Relaxed structures: P63/mmc BaAgP(11-20) on Fm-3m BaF2(111)

1 cell of BaAgP(11-20) on 4 of BaF2(111), with [1-100] along [1-21]; the film is strained by −1.8% and −2.9% in the plane and +1.6% along its normal. The learned potential PET-MAD placed the film on the substrate, for up to three pairs of terminations. DFT then relaxed up to 6 Å on each side of the interface, with the rest of the substrate held and the rest of the film rigid, and the same atoms of each slab alone.

The interface (20 Ag, 44 Ba, 48 F and 20 P atoms), relaxed in r2SCAN+rVV10:
132
Lattice="0 7.5386 0 -8.7048 0 0 0 0 56" pbc="T T F"
F -6.528 3.768 6.806
F -2.176 3.768 6.806
F -4.352 7.537 6.806
F 0 7.537 6.806
Ba -6.532 1.251 7.631
Ba -2.179 1.251 7.631
Ba -4.355 5.02 7.631
Ba -0.003 5.02 7.631
F -4.353 2.509 8.538
F -0.001 2.509 8.538
F -6.529 6.278 8.538
F -2.177 6.278 8.538
F -6.528 1.258 10.275
F -2.175 1.258 10.275
F -4.352 5.028 10.275
F 0.001 5.028 10.275
Ba -4.357 2.512 11.185
Ba -0.004 2.512 11.185
Ba -6.533 6.282 11.185
Ba -2.181 6.282 11.185
F -4.352 0 12.086
F 0 0 12.086
F -6.529 3.769 12.086
F -2.176 3.769 12.086
F -4.352 2.513 13.863
F 0 2.513 13.863
F -6.529 6.282 13.863
F -2.176 6.282 13.863
Ba -4.352 0 14.751
Ba 0 0 14.751
Ba -6.529 3.769 14.751
Ba -2.176 3.769 14.751
F -6.529 1.256 15.64
F -2.176 1.256 15.64
F -4.352 5.026 15.64
F 0 5.026 15.64
F -4.352 0 17.416
F 0 0 17.416
F -6.529 3.769 17.416
F -2.176 3.769 17.416
Ba -6.529 1.256 18.305
Ba -2.176 1.256 18.305
Ba -4.352 5.026 18.305
Ba 0 5.026 18.305
F -4.352 2.513 19.193
F 0 2.513 19.193
F -6.529 6.282 19.193
F -2.176 6.282 19.193
F -6.529 1.256 20.97
F -2.176 1.256 20.97
F -4.352 5.026 20.97
F 0 5.026 20.97
Ba 0 2.554 21.811
Ba -4.353 2.551 21.9
Ba -6.518 6.234 21.883
Ba -2.188 6.234 21.883
F 0 0.05 22.62
F -4.353 0.005 22.669
F -6.561 3.719 22.799
F -2.144 3.719 22.798
F -4.354 4.951 24.434
F -4.351 2.312 24.573
F -0.002 2.898 24.596
F -6.8 6.26 24.618
F -1.908 6.259 24.617
Ba -0.003 0.377 25.164
Ba -4.356 7.349 25.221
Ba -6.384 3.776 25.499
Ba -2.322 3.775 25.5
F -6.375 1.171 26.197
F -2.336 1.165 26.202
F -8.698 6.694 27.32
P -4.358 5.318 28.296
Ba -6.63 0.193 28.576
Ba -2.069 0.18 28.578
P -0.008 2.59 28.604
Ag -4.343 2.964 28.85
Ag -8.699 4.95 28.888
Ag -4.351 6.366 30.738
P -4.348 1.381 30.803
Ag -8.703 1.458 30.911
Ba -6.555 3.922 30.926
Ba -2.142 3.925 30.931
P -8.7 6.47 30.944
Ba -6.517 0.155 33.134
Ba -2.181 0.153 33.133
Ag -4.348 2.662 33.14
P -4.351 5.203 33.117
P -8.702 2.664 33.193
Ag -8.699 5.195 33.179
Ag -8.701 1.416 35.423
P -4.35 1.422 35.423
Ba -6.524 3.925 35.424
Ba -2.173 3.926 35.424
P -8.702 6.429 35.424
Ag -4.348 6.438 35.425
Ba -6.524 0.156 37.702
Ba -2.173 0.157 37.702
P -8.702 2.66 37.701
Ag -4.348 2.668 37.702
Ag -8.701 5.186 37.701
P -4.35 5.192 37.7
Ag -8.701 1.416 39.978
P -4.35 1.422 39.978
Ba -6.524 3.925 39.979
Ba -2.173 3.926 39.979
P -8.702 6.429 39.979
Ag -4.348 6.438 39.98
Ba -6.524 0.156 42.256
Ba -2.173 0.157 42.256
P -8.702 2.66 42.256
Ag -4.348 2.668 42.257
Ag -8.701 5.186 42.255
P -4.35 5.192 42.255
Ag -8.701 1.416 44.533
P -4.35 1.422 44.533
Ba -6.524 3.925 44.534
Ba -2.173 3.926 44.534
P -8.702 6.429 44.533
Ag -4.348 6.438 44.535
Ba -6.524 0.156 46.774
Ba -2.172 0.159 46.779
Ag -4.351 2.629 46.787
Ag -8.701 5.228 46.785
P -8.7 2.711 46.87
P -4.348 5.145 46.868
Ag -8.686 1.115 48.83
Ag -4.34 6.738 48.832
P -4.37 1.601 49.093
P -0.019 6.252 49.089
Ba -6.526 3.937 49.153
Ba -2.176 3.917 49.152

The strained slab of P63/mmc BaAgP(11-20) alone (20 Ag, 20 Ba and 20 P atoms), relaxed in r2SCAN+rVV10:
60
Lattice="0 7.5386 0 -8.7048 0 0 0 0 34.56" pbc="T T F"
Ba -2.171 0.129 6.988
Ba -6.522 0.17 6.987
P -0.028 2.478 7.067
P -4.381 5.359 7.065
Ag -4.338 2.957 7.297
Ag -8.684 4.88 7.297
P -4.345 1.363 9.248
P -8.697 6.474 9.248
Ba -2.17 3.921 9.346
Ag 0 1.443 9.353
Ba -6.522 3.916 9.352
Ag -4.353 6.394 9.352
Ba -6.525 0.15 11.573
Ba -2.172 0.146 11.572
P -8.703 2.647 11.616
Ag -4.344 2.648 11.575
Ag -8.698 5.188 11.576
P -4.35 5.189 11.616
Ag -8.7 1.408 13.857
P -4.35 1.414 13.857
Ba -6.524 3.917 13.858
Ba -2.172 3.918 13.858
P -8.701 6.421 13.858
Ag -4.347 6.429 13.859
Ba -6.524 0.147 16.136
Ba -2.172 0.148 16.136
P -8.701 2.652 16.135
Ag -4.347 2.66 16.136
Ag -8.7 5.177 16.134
P -4.35 5.183 16.134
Ag -8.7 1.408 18.412
P -4.35 1.414 18.412
Ba -6.524 3.917 18.413
Ba -2.172 3.918 18.413
P -8.701 6.421 18.413
Ag -4.347 6.429 18.413
Ba -6.524 0.147 20.69
Ba -2.172 0.148 20.69
P -8.701 2.652 20.69
Ag -4.347 2.66 20.691
Ag -8.7 5.177 20.689
P -4.35 5.183 20.689
Ag -8.7 1.408 22.967
P -4.35 1.414 22.967
Ba -6.524 3.917 22.968
Ba -2.172 3.918 22.968
P -8.701 6.421 22.967
Ag -4.347 6.429 22.968
Ba -6.523 0.147 25.208
Ba -2.171 0.151 25.213
Ag -4.351 2.621 25.221
Ag -8.701 5.219 25.218
P -8.699 2.702 25.304
P -4.347 5.137 25.302
Ag -8.685 1.107 27.264
Ag -4.34 6.73 27.266
P -4.369 1.592 27.527
P -0.018 6.243 27.523
Ba -6.525 3.928 27.587
Ba -2.175 3.909 27.586
